Relaxed structures: Si0.71875Ge0.28125/Si0.875Sn0.125 on Si0.875Sn0.125(001)

Each layer is strained to the substrate's lattice, and an alloy is one quasirandom cell.

A superlattice of the two layers (Ge11Si80Sn5), relaxed in r2SCAN:
96
Lattice="7.8758 0 0 0 7.8758 0 0 0 32.9611" pbc="T T T"
Si 7.865 3.934 0.627
Si 7.866 0.011 0.651
Si 3.943 4.059 0.717
Ge 3.942 7.763 0.741
Si 5.948 0.007 2.048
Si 5.924 3.942 2.01
Si 1.946 3.96 1.999
Si 1.922 7.863 2.052
Si 1.967 1.993 3.349
Si 5.906 1.982 3.366
Si 1.932 5.891 3.385
Ge 5.944 5.903 3.412
Si 0.008 2.004 4.706
Si 3.929 1.999 4.702
Si 3.904 5.882 4.713
Si 0.035 5.879 4.784
Ge 0.043 0.019 6.1
Ge 3.895 0 6.072
Si 3.948 3.943 6.071
Si 7.866 3.926 6.099
Si 5.903 3.941 7.422
Si 1.978 0.004 7.526
Ge 5.899 -0.001 7.473
Ge 1.974 3.935 7.475
Si 1.995 1.958 8.852
Ge 5.88 2.011 8.85
Si 1.968 5.918 8.871
Ge 5.91 5.866 8.871
Ge 0.033 1.976 10.242
Si 3.906 2.001 10.22
Si 0.029 5.898 10.249
Si 3.911 5.875 10.227
Ge 3.928 0.006 11.575
Si 3.918 3.931 11.589
Si 0.02 3.958 11.617
Si 0.01 7.853 11.602
Si 5.924 0.021 12.926
Si 5.9 3.911 12.91
Si 1.977 3.936 12.969
Si 1.952 7.872 12.97
Si 1.966 1.965 14.312
Si 5.913 1.965 14.283
Si 1.982 5.904 14.306
Ge 5.893 5.904 14.271
Si 3.949 1.958 15.641
Si 0.011 5.902 15.615
Si 7.868 1.964 15.651
Si 3.927 5.908 15.671
Si 3.947 0 17.011
Si 3.955 3.927 16.989
Si 7.863 3.963 16.957
Si 7.873 7.84 16.97
Si 5.927 3.948 18.345
Si 1.954 3.954 18.27
Si 1.953 7.845 18.321
Si 5.93 7.851 18.349
Si 1.853 1.99 19.549
Si 6.029 1.962 19.651
Si 1.981 5.867 19.681
Si 5.901 5.898 19.738
Si 0.059 1.985 21.043
Sn 3.889 1.982 21.05
Si 0.031 5.878 21.034
Si 3.912 5.869 21.099
Si 0.143 7.856 22.327
Si 0.035 3.948 22.433
Si 3.787 7.762 22.475
Si 3.921 4.021 22.581
Sn 5.945 0.064 23.786
Si 5.956 3.887 23.794
Si 1.934 3.972 23.898
Si 1.918 7.83 23.889
Si 1.857 1.966 25.18
Si 6.035 2.096 25.277
Si 1.941 5.901 25.325
Sn 5.908 5.804 25.443
Si 0.036 1.999 26.693
Sn 3.919 1.994 26.702
Si 0.14 5.898 26.813
Si 3.782 5.891 26.836
Si 0.026 0.007 28.074
Si 0.056 3.947 28.109
Si 3.909 7.792 28.209
Si 3.884 4.029 28.255
Si 5.953 3.98 29.459
Si 5.947 7.838 29.455
Si 1.925 7.869 29.512
Si 1.92 3.949 29.561
Si 6.026 1.97 30.734
Si 1.845 1.96 30.814
Si 1.931 5.918 30.906
Si 5.942 5.91 30.874
Sn 3.953 1.987 32.214
Si 7.856 1.965 32.226
Si 3.944 5.894 32.212
Si 7.866 5.918 32.272
